Relaxed structures: Fm-3m Ir(111) on Aea2 Si2CN4(100)

5 cells of Ir(111) on 1 of Si2CN4(100), with [1-21] along [001]; the film is strained by +3.0% and +2.9% in the plane and −1.3% along its normal. The learned potential PET-MAD placed the film on the substrate, for up to three pairs of terminations. DFT then relaxed up to 6 Å on each side of the interface, with the rest of the substrate held and the rest of the film rigid, and the same atoms of each slab alone.

The strained slab of Fm-3m Ir(111) alone (Ir30), relaxed in r2SCAN+rVV10:
30
Lattice="4.8351 0 0 2.4176 6.9684 0 0 0 24" pbc="T T F"
Ir 1.941 1.331 6.638
Ir 4.359 2.725 6.638
Ir 1.941 4.119 6.638
Ir 4.359 5.513 6.638
Ir 6.776 6.906 6.638
Ir 5.154 1.34 8.751
Ir 2.737 2.734 8.751
Ir 5.154 4.128 8.751
Ir 2.736 5.521 8.751
Ir 5.154 6.915 8.751
Ir 3.549 1.346 10.917
Ir 1.132 2.74 10.917
Ir 3.549 4.133 10.917
Ir 5.967 5.527 10.917
Ir 3.549 6.921 10.917
Ir 1.921 1.345 13.106
Ir 4.339 2.738 13.106
Ir 1.922 4.132 13.106
Ir 4.339 5.526 13.106
Ir 6.757 6.919 13.106
Ir 5.144 1.345 15.283
Ir 2.726 2.739 15.283
Ir 5.144 4.132 15.283
Ir 2.726 5.526 15.283
Ir 5.144 6.92 15.283
Ir 3.535 1.347 17.401
Ir 1.117 2.741 17.401
Ir 3.535 4.134 17.401
Ir 5.952 5.528 17.401
Ir 3.535 6.922 17.401
